Relaxed structures from a DFT study of an N dangling bond (backed by two Si) near the interface of Si4O5N2 on Si(001)

They can include metastable forms and reference structures, such as a clean host or a free molecule. Learned potentials proposed many of the starting structures, and made any amorphous part.

A reaction's end (H7N22O54Si154, charge +1), relaxed in r2SCAN:
237
Lattice="11.5491 0 0 0 11.5491 0 -0.5436 -0.5228 28.8671" pbc="T T T"
O 10.901 7.312 0.158
O 0.393 11.343 0.285
O 3.301 11.313 0.306
Si 10.3 11.414 0.503
Si 9.287 3.825 0.573
O 5.153 6.007 0.582
Si 4.579 7.519 0.648
Si 4.942 11.241 0.626
Si 2.191 3.54 0.667
Si 5.194 3.265 0.839
Si 9.456 7.451 1.018
Si 2.279 7.571 1.013
Si 1.844 11.339 1.109
Si 9.553 1.777 1.816
O 5.571 8.063 1.816
Si 5.473 5.224 2.035
Si 1.793 5.511 2.023
Si 9.545 9.582 1.966
Si 5.484 1.438 2.14
Si 1.831 1.807 2.234
Si 9.385 5.506 2.222
Si 5.534 9.651 2.282
Si 1.812 9.411 2.366
Si 7.58 1.707 3.268
Si 11.348 1.847 3.413
Si 11.404 5.548 3.428
Si 7.393 5.591 3.412
Si 7.61 9.645 3.393
Si 3.651 5.548 3.503
Si 11.337 9.444 3.51
Si 3.692 1.711 3.631
Si 3.684 9.55 3.729
Si 7.494 3.639 4.734
Si 7.496 7.597 4.701
Si 7.578 -0.077 4.824
Si 11.352 7.489 4.811
Si 11.359 11.436 4.782
Si 3.696 3.674 4.913
Si 11.375 3.692 4.859
Si 3.695 7.501 4.87
Si 3.636 11.431 5.046
Si 9.404 7.522 6.134
Si 1.743 3.673 6.234
Si 5.641 3.663 6.213
Si 9.411 3.69 6.162
Si 1.732 7.524 6.184
Si 5.637 7.545 6.18
Si 5.651 11.415 6.22
Si 9.475 11.431 6.193
Si 1.664 11.424 6.251
Si 5.645 5.617 7.549
Si 9.415 5.62 7.538
Si 1.704 9.464 7.532
Si 5.614 9.47 7.548
Si 9.441 9.467 7.508
Si 1.721 1.771 7.609
Si 5.621 1.757 7.59
Si 9.452 1.783 7.569
Si 1.741 5.619 7.575
Si 3.676 1.746 8.917
Si 7.533 1.751 8.94
Si 3.694 5.626 8.912
Si 7.529 5.622 8.946
Si 11.351 5.624 8.923
Si 3.645 9.487 8.866
Si 7.534 9.481 8.906
Si 11.354 9.476 8.901
Si 11.361 1.772 8.955
Si 3.657 7.589 10.25
Si -0.178 -0.169 10.307
Si 3.656 -0.175 10.277
Si 7.52 -0.167 10.315
Si -0.178 3.689 10.291
Si 3.681 3.671 10.256
Si 7.518 3.674 10.272
Si -0.177 7.579 10.27
Si 7.528 7.575 10.277
Si 9.433 3.639 11.614
Si 1.768 3.653 11.631
Si 5.594 3.68 11.625
Si 9.459 7.601 11.626
Si 5.579 7.654 11.606
Si 1.761 -0.176 11.681
Si 5.561 -0.166 11.656
Si 9.452 -0.161 11.677
Si 1.745 7.554 11.65
Si 9.476 5.609 12.839
Si 5.532 5.69 12.844
Si 5.559 1.752 13.011
Si 1.752 5.581 12.957
Si 1.744 1.75 13.054
Si 9.439 1.755 13.051
Si 1.802 9.459 13.073
Si 5.611 9.519 13.105
Si 9.445 9.49 13.07
Si 7.51 5.769 14.04
Si -0.217 5.435 14.244
Si 3.689 5.666 14.306
Si -0.187 1.705 14.434
Si 7.475 1.719 14.376
Si 3.672 1.808 14.433
Si -0.154 9.418 14.392
Si 3.71 9.457 14.522
Si 7.552 9.622 14.508
Si 7.32 3.852 15.282
Si -0.127 7.363 15.52
Si 7.519 7.547 15.585
Si 3.609 3.801 15.747
Si -0.185 -0.24 15.804
Si 3.737 -0.104 15.815
Si -0.268 3.608 15.829
Si 3.725 7.471 15.865
Si 7.619 -0.019 16.053
Si 9.063 3.852 16.738
Si 5.619 4.441 16.801
Si 9.481 7.086 16.758
Si 5.766 6.795 16.938
Si 1.68 6.871 16.921
Si 1.748 0.175 17.019
H 1.732 1.674 17.046
Si 1.698 4.367 17.057
Si 5.582 -0.046 17.312
N 9.276 5.427 17.396
Si 9.679 -0.043 17.468
O 8.307 2.762 17.788
O 1.363 7.819 18.24
O 5.362 10.108 18.219
N 5.655 1.339 18.438
O 6.04 3.952 18.353
N 9.766 7.63 18.408
O 10.241 1.115 18.529
O 6.25 6.981 18.507
O 9.476 10.236 18.465
Si 6.903 2.599 18.61
O 1.968 3.724 18.559
Si 9.683 6.003 18.924
Si 1.845 -0.057 19.351
Si 9.383 8.933 19.413
O 11.107 5.426 19.455
N 3.558 -0.107 19.627
O 3.41 8.662 19.575
Si 4.425 9.935 19.557
Si 1.802 8.372 19.683
Si 4.541 1.316 19.793
Si 7.117 7.067 19.869
Si 10.867 1.32 20.026
N 1.044 1.485 19.953
Si 1.921 3.033 20.025
N 7.795 8.66 20.01
N 1.178 9.986 20.049
O 7.406 2.321 20.119
N 8.462 5.916 20.103
N 3.483 2.526 20.573
O 1.344 7.095 20.693
O 7.558 -0.307 20.81
Si 0.439 5.692 20.786
O 10.363 9.021 20.765
O 5.408 9.696 20.823
O 10.6 -0.002 20.915
O 10.152 2.505 20.889
H 6.149 6.836 20.944
O 1.317 4.295 20.985
Si 7.013 9.74 21.064
Si 7.047 1.18 21.236
Si -0.11 10.194 21.168
N 5.367 1.157 21.353
Si 8.983 5.629 21.693
N 10.735 5.864 22.018
H 2.895 0.53 22.095
Si 3.878 1.615 22.072
Si 9.252 2.664 22.247
O 8.622 4.151 22.226
O 8.007 1.64 22.46
O 8.13 6.683 22.579
O 7.325 9.263 22.6
O 0.538 10.366 22.664
Si 7.24 7.814 23.312
O 5.657 7.408 23.366
O 3.943 2.062 23.645
O 10.187 2.479 23.555
H 1.64 5.55 23.719
Si 10.856 6.227 23.67
O 10.854 7.783 24.039
H 0.616 4.354 24.144
Si 1.014 10.909 24.138
H 7.062 4.392 24.319
N 0.829 5.345 24.31
O 3.234 8.08 24.307
O 2.522 -0.063 24.366
O 9.672 5.542 24.509
O 0.059 0.571 24.603
Si 4.722 7.508 24.681
Si 3.585 1.052 24.911
Si 10.49 1.678 24.926
N 7.849 7.753 24.918
N 0.886 9.508 25.119
N 7.1 4.953 25.159
Si 8.361 6.092 25.336
Si 10.915 8.787 25.346
O 4.912 0.285 25.428
O 4.584 6.019 25.36
O 9.794 9.933 25.424
Si 2.212 8.534 25.507
O 9.222 0.943 25.609
N 5.382 8.616 25.811
O 11.042 2.821 25.932
Si 7.063 8.839 26.033
N 7.274 10.561 26.015
O 3.011 1.967 26.12
Si 1.345 5.548 26.1
O 1.778 7.073 26.098
Si 5.721 5.136 26.165
Si 8.898 11.032 26.246
O 2.477 4.475 26.428
O 2.966 9.358 26.647
Si 5.93 -0.078 26.658
O 10.878 7.895 26.684
N 5.092 3.666 26.795
Si 3.41 3.265 27.039
N -0.032 5.246 27.018
N 8.847 6.152 26.955
Si 4.465 9.09 27.176
O 6.496 1.299 27.304
Si -0.41 3.583 27.356
O 6.28 6.041 27.4
Si 10.424 6.523 27.433
O 7.449 8.383 27.549
O 9.225 11.014 27.831
Si 6.075 2.747 27.942
N 5.102 10.53 27.876
Si 7.602 6.798 27.966
O 0.727 2.83 28.192
O 4.367 7.861 28.199
O 9.856 3.536 28.283
O 7.416 3.462 28.487
H 1.224 7.273 28.513
N 3.186 2.966 28.738

A reaction's end (H7N22O54Si154, charge +1), relaxed in r2SCAN:
237
Lattice="11.5491 0 0 0 11.5491 0 -0.5436 -0.5228 28.8671" pbc="T T T"
O 10.917 7.308 0.138
O 0.393 11.348 0.347
O 3.309 11.331 0.377
Si 9.302 3.846 0.541
Si 10.294 11.42 0.503
Si 2.199 3.55 0.634
O 5.152 6.025 0.603
Si 4.575 7.539 0.644
Si 4.959 11.264 0.619
Si 5.19 3.278 0.794
Si 9.477 7.444 0.966
Si 2.27 7.585 0.994
Si 1.845 11.352 1.142
Si 9.56 1.798 1.822
O 5.545 8.074 1.849
Si 5.475 5.23 2.033
Si 1.796 5.526 2.026
Si 9.545 9.566 1.964
Si 5.497 1.473 2.148
Si 9.39 5.52 2.216
Si 1.838 1.841 2.259
Si 5.536 9.658 2.305
Si 1.817 9.398 2.394
Si 7.591 1.722 3.271
Si 11.35 1.862 3.417
Si 7.402 5.596 3.406
Si 11.405 5.552 3.42
Si 7.62 9.649 3.4
Si 3.649 5.547 3.5
Si 11.33 9.461 3.512
Si 3.705 1.721 3.634
Si 3.681 9.56 3.749
Si 7.5 3.654 4.741
Si 7.502 7.602 4.705
Si 7.587 -0.068 4.827
Si 11.361 7.495 4.813
Si 11.363 11.445 4.796
Si 3.699 3.685 4.927
Si 11.377 3.708 4.871
Si 3.703 7.499 4.881
Si 3.648 11.439 5.065
Si 9.409 7.533 6.133
Si 9.475 -0.103 6.202
Si 1.746 3.681 6.242
Si 5.647 3.671 6.219
Si 9.416 3.701 6.169
Si 1.738 7.533 6.186
Si 5.646 7.553 6.185
Si 5.664 11.427 6.23
Si 1.667 -0.112 6.26
Si 9.423 5.631 7.541
Si 1.719 9.472 7.541
Si 9.448 9.477 7.511
Si 1.727 1.782 7.621
Si 5.626 1.77 7.601
Si 9.457 1.796 7.578
Si 1.746 5.628 7.581
Si 5.644 5.626 7.555
Si 5.621 9.479 7.555
Si 3.682 1.754 8.928
Si 7.538 1.761 8.947
Si 3.698 5.637 8.919
Si 7.535 5.635 8.947
Si 11.355 5.637 8.926
Si 3.656 9.496 8.877
Si 7.541 9.49 8.91
Si 11.358 9.487 8.902
Si 11.365 1.78 8.963
Si -0.169 -0.16 10.31
Si 3.664 -0.165 10.29
Si 7.527 -0.158 10.319
Si -0.171 3.7 10.292
Si 3.682 3.683 10.262
Si 7.522 3.688 10.273
Si -0.169 7.589 10.27
Si 3.662 7.596 10.257
Si 7.533 7.583 10.277
Si 9.439 3.648 11.615
Si 1.77 3.665 11.641
Si 5.599 3.691 11.629
Si 9.465 7.612 11.627
Si 5.588 7.664 11.613
Si 1.763 -0.169 11.692
Si 5.571 -0.159 11.668
Si 9.46 -0.154 11.679
Si 1.748 7.568 11.658
Si 9.484 5.618 12.835
Si 5.532 5.699 12.846
Si 5.565 1.767 13.016
Si 9.447 1.761 13.048
Si 1.756 5.596 12.96
Si 1.747 1.759 13.059
Si 1.805 9.465 13.086
Si 5.617 9.526 13.114
Si 9.451 9.498 13.073
Si 7.519 5.781 14.044
Si -0.214 5.443 14.254
Si 3.692 5.683 14.316
Si -0.185 1.709 14.447
Si 7.487 1.727 14.386
Si 3.673 1.814 14.441
Si -0.156 9.423 14.41
Si 3.714 9.465 14.535
Si 7.56 9.63 14.52
Si 7.327 3.864 15.281
Si -0.124 7.364 15.533
Si 7.531 7.552 15.588
Si 3.611 3.813 15.741
Si -0.183 -0.233 15.816
Si 3.73 -0.097 15.822
Si -0.257 3.618 15.833
Si 3.735 7.48 15.882
Si 7.621 -0.009 16.061
Si 9.065 3.863 16.761
Si 5.625 4.451 16.802
Si 9.485 7.08 16.794
Si 1.681 6.888 16.949
Si 1.744 0.174 17.042
H 1.718 1.672 17.016
Si 5.786 6.807 16.96
Si 1.71 4.371 17.082
Si 5.575 -0.037 17.325
N 9.289 5.426 17.418
Si 9.686 -0.034 17.502
O 8.295 2.753 17.762
O 1.363 7.869 18.223
O 5.359 10.11 18.204
O 6.047 3.957 18.337
N 5.642 1.351 18.424
N 9.763 7.636 18.416
O 10.243 1.124 18.543
O 2.008 3.668 18.529
O 6.302 6.972 18.502
O 9.46 10.229 18.455
Si 6.898 2.595 18.611
Si 9.701 6.007 18.971
Si 1.841 -0.052 19.387
Si 9.378 8.935 19.435
O 11.143 5.459 19.451
O 3.413 8.668 19.547
N 3.559 -0.103 19.607
Si 4.425 9.938 19.556
Si 1.803 8.376 19.699
Si 4.534 1.323 19.804
Si 7.137 7.052 19.906
N 1.045 1.486 19.956
Si 1.927 3.043 20.042
N 7.791 8.661 20.02
Si 10.868 1.326 20.061
O 7.41 2.311 20.102
N 8.48 5.918 20.134
N 1.184 9.993 20.06
N 3.488 2.527 20.577
O 1.356 7.109 20.672
O 7.559 -0.304 20.798
Si 0.437 5.706 20.843
O 10.371 9.025 20.758
O 5.41 9.706 20.812
O 10.6 -0.013 20.913
O 10.141 2.502 20.907
O 1.327 4.307 20.927
H 6.114 6.828 20.926
Si 7.014 9.745 21.08
Si 7.05 1.18 21.238
Si -0.105 10.189 21.196
N 5.37 1.153 21.339
Si 9.024 5.657 21.759
N 10.738 5.896 22.023
H 2.9 0.54 22.099
Si 3.891 1.619 22.092
O 8.615 4.16 22.229
Si 9.246 2.681 22.281
O 7.988 1.655 22.457
O 8.059 6.699 22.544
O 7.314 9.282 22.613
O 0.547 10.371 22.673
H 1.35 2.537 23.27
Si 7.218 7.823 23.325
H 1.36 3.264 23.443
O 5.625 7.457 23.369
O 10.148 2.428 23.579
O 4.027 2.013 23.665
Si 11.02 6.188 23.739
O 10.678 7.807 23.987
Si 1.008 10.869 24.176
H 7.067 4.382 24.329
N 0.88 5.586 24.308
O 2.509 -0.065 24.376
O 9.643 5.553 24.426
O 3.217 8.108 24.362
O 0.034 0.518 24.642
Si 4.691 7.523 24.689
Si 3.587 1.029 24.92
Si 10.492 1.659 24.948
N 7.816 7.745 24.93
N 0.869 9.454 25.124
N 7.113 4.945 25.168
Si 8.396 6.079 25.295
Si 10.88 8.737 25.29
O 4.907 0.247 25.446
O 4.607 6.036 25.372
O 9.784 9.916 25.456
O 9.205 0.931 25.628
Si 2.182 8.476 25.58
N 5.371 8.627 25.836
Si 1.34 5.582 25.885
O 11.021 2.761 25.989
Si 7.054 8.829 26.04
N 7.274 10.552 26.045
O 3.042 1.943 26.142
Si 5.735 5.153 26.152
Si 8.902 11.019 26.245
O 1.894 7.072 26.331
O 2.461 4.485 26.419
Si 5.939 -0.08 26.658
O 10.883 7.88 26.665
O 2.944 9.412 26.669
N 5.095 3.68 26.789
N 8.867 6.139 26.935
Si 3.39 3.308 26.976
N 0.028 5.244 27.033
Si 4.437 9.118 27.166
O 6.499 1.3 27.31
Si -0.38 3.62 27.333
O 6.283 6.028 27.426
Si 10.469 6.489 27.39
O 7.453 8.379 27.563
Si 6.076 2.76 27.899
Si 7.627 6.787 27.921
N 5.099 10.549 27.9
O 9.222 11.019 27.854
O 0.691 2.798 28.231
O 4.378 7.927 28.249
O 9.885 3.578 28.304
O 7.412 3.454 28.502
H 1.191 7.333 28.523
N 3.186 2.983 28.724
